Relaxed crystal structures

Ti2ReB2 (P4/mbm), relaxed in r2SCAN:
{"group": "P4/mbm", "cell": {"a": 5.927, "c": 3.166}, "sites": [["Ti", "4g", 0.1804, 0.6804, 0], ["Re", "2b", 0, 0, 0.5], ["B", "4h", 0.3916, 0.8916, 0.5]]}
